Relaxed structures: KCaScF6

In KCaScF6, every K atom was replaced by Li or Cs. Each began in the structure of KCaScF6, and the atoms and the lattice relaxed within its symmetry.

KCaScF6 (P-6), relaxed in r2SCAN (our DFT code):
{"group": "P-6", "cell": {"a": 6.138, "c": 3.364}, "sites": [["Ca", "1c", "1/3", "2/3", 0], ["F", "3j", 0.4017, 0.1259, 0], ["F", "3k", 0.0571, 0.6248, 0.5], ["K", "1b", 0, 0, 0.5], ["Sc", "1f", "2/3", "1/3", 0.5]]}

KCaScF6 (P-6), relaxed in revTPSS (VASP):
{"group": "P-6", "cell": {"a": 6.182, "c": 3.379}, "sites": [["Ca", "1c", "1/3", "2/3", 0], ["F", "3j", 0.4026, 0.1263, 0], ["F", "3k", 0.0581, 0.6256, 0.5], ["K", "1b", 0, 0, 0.5], ["Sc", "1f", "2/3", "1/3", 0.5]]}

KCaScF6 (P-6), relaxed in LDA (SIESTA):
{"group": "P-6", "cell": {"a": 5.996, "c": 3.321}, "sites": [["Ca", "1c", "1/3", "2/3", 0], ["F", "3j", 0.3985, 0.123, 0], ["F", "3k", 0.0573, 0.6258, 0.5], ["K", "1b", 0, 0, 0.5], ["Sc", "1f", "2/3", "1/3", 0.5]]}

LiCaScF6 (P-6), unstable to distortion according to a learned potential, relaxed in PBEsol (our DFT code):
{"group": "P-6", "cell": {"a": 5.707, "c": 3.38}, "sites": [["Ca", "1c", "1/3", "2/3", 0], ["F", "3j", 0.4019, 0.0986, 0], ["F", "3k", 0.0583, 0.6915, 0.5], ["Li", "1b", 0, 0, 0.5], ["Sc", "1f", "2/3", "1/3", 0.5]]}

LiCaScF6 (P-6), unstable to distortion according to a learned potential, relaxed in HSE06 (our DFT code):
{"group": "P-6", "cell": {"a": 5.743, "c": 3.407}, "sites": [["Ca", "1c", "1/3", "2/3", 0], ["F", "3j", 0.4056, 0.0984, 0], ["F", "3k", 0.0563, 0.693, 0.5], ["Li", "1b", 0, 0, 0.5], ["Sc", "1f", "2/3", "1/3", 0.5]]}

CsCaScF6 (P-6), relaxed in PBEsol (our DFT code):
{"group": "P-6", "cell": {"a": 6.515, "c": 3.333}, "sites": [["Ca", "1c", "1/3", "2/3", 0], ["Cs", "1b", 0, 0, 0.5], ["F", "3j", 0.4193, 0.1602, 0], ["F", "3k", 0.0606, 0.5937, 0.5], ["Sc", "1f", "2/3", "1/3", 0.5]]}

CsCaScF6 (P-6), relaxed in revTPSS (VASP):
{"group": "P-6", "cell": {"a": 6.548, "c": 3.381}, "sites": [["Ca", "1c", "1/3", "2/3", 0], ["Cs", "1b", 0, 0, 0.5], ["F", "3j", 0.4181, 0.1602, 0], ["F", "3k", 0.0597, 0.591, 0.5], ["Sc", "1f", "2/3", "1/3", 0.5]]}

CsCaScF6 (P-6), relaxed in HSE06 (our DFT code):
{"group": "P-6", "cell": {"a": 6.608, "c": 3.342}, "sites": [["Ca", "1c", "1/3", "2/3", 0], ["Cs", "1b", 0, 0, 0.5], ["F", "3j", 0.4224, 0.1644, 0], ["F", "3k", 0.0614, 0.5929, 0.5], ["Sc", "1f", "2/3", "1/3", 0.5]]}

CsCaScF6 (P-6), relaxed in LDA (SIESTA):
{"group": "P-6", "cell": {"a": 6.338, "c": 3.329}, "sites": [["Ca", "1c", "1/3", "2/3", 0], ["Cs", "1b", 0, 0, 0.5], ["F", "3j", 0.4159, 0.1534, 0], ["F", "3k", 0.0581, 0.5932, 0.5], ["Sc", "1f", "2/3", "1/3", 0.5]]}
